Relaxed point defects in La2Rh4Ga3 (Cmce)

Each is one defect in a periodic cell, named by the atoms that it adds and removes. Nearby atoms may have rearranged, and its site needn't be the most stable one. Unless it was free, the lattice is the bulk crystal's, which may come from another functional.

One La vacancy (Ga24La15Rh32), relaxed in r2SCAN:
71
Lattice="-11.4174 0 0 -8.563 7.897 7.2479 8.563 7.897 -7.2479" pbc="T T T"
Rh -4.292 6.774 -5.502
Rh -1.419 6.783 -5.515
Rh 1.439 6.818 -5.46
Rh 4.276 6.808 -5.449
La 2.856 9.606 -4.217
Rh -5.682 10.646 -3.782
Rh -0.025 10.65 -3.784
Ga 0.005 7.911 -3.656
Ga -5.712 7.907 -3.648
Rh -5.678 5.082 -3.463
Rh -0.03 5.114 -3.507
La -2.851 6.55 -3.108
La 2.854 6.182 -3.043
Ga -4.227 11.441 -1.908
Ga -7.121 11.472 -1.868
Ga -1.479 11.451 -1.903
Ga 1.418 11.479 -1.865
Ga -7.146 3.62 -1.77
Ga 1.385 3.637 -1.817
Ga -4.216 3.686 -1.8
Ga -1.445 3.701 -1.84
Rh -7.14 8.94 -1.811
Rh -4.28 8.929 -1.796
Rh -1.426 8.941 -1.793
Rh 1.432 8.95 -1.812
La -5.694 6.194 -0.552
La -8.544 14.056 -0.596
La -2.874 14.065 -0.59
La -0.014 6.194 -0.537
Rh -5.702 12.893 -0.174
Rh -0.008 12.914 -0.204
Rh -8.605 5.052 -0.106
Rh -2.817 5.088 -0.097
Ga -5.701 0.051 0.01
Ga -8.564 7.88 0.018
Ga -2.855 7.896 0.049
Rh -11.443 2.883 0.11
Rh -8.555 10.744 0.126
Rh -2.86 10.74 0.124
Rh -5.683 2.847 0.158
La -8.666 1.683 0.638
La -2.752 1.679 0.638
La -11.436 9.589 0.553
La -5.69 9.606 0.554
Ga -7.158 4.265 1.818
Ga -4.243 4.27 1.824
Rh -9.992 6.786 1.841
Rh -7.132 6.8 1.829
Ga -12.844 12.181 1.807
Ga -10.002 12.184 1.796
Ga -7.133 12.185 1.816
Ga -4.272 12.181 1.826
Ga -12.796 4.216 1.892
Ga -10.06 4.203 1.89
Rh -12.854 6.797 1.868
Rh -4.28 6.807 1.855
La -8.57 9.611 3.043
La -14.265 9.621 3.092
Rh -11.417 10.761 3.466
Rh -5.708 10.752 3.493
Ga -11.416 7.915 3.646
Ga -5.711 7.925 3.63
Rh -11.42 5.12 3.804
Rh -5.706 5.059 3.764
La -14.279 6.195 4.234
La -8.557 6.187 4.208
Rh -9.994 9.033 5.438
Rh -7.13 8.998 5.445
Rh -15.711 8.994 5.461
Rh -12.832 9.032 5.457
Ga -8.571 7.866 7.194
